Relaxed crystal structures

ZnBe2O3 (Cmc21), relaxed in r2SCAN:
{"group": "Cmc2_1", "cell": {"a": 2.813, "b": 15.058, "c": 4.678}, "sites": [["Zn", "4a", 0, 0.1129, 0.98], ["Be", "4a", 0, 0.444, -0.0171], ["Be", "4a", 0, 0.7804, -0.0275], ["O", "4a", 0, 0.1131, 0.3985], ["O", "4a", 0, 0.4608, 0.323], ["O", "4a", 0, 0.7643, 0.3312]]}
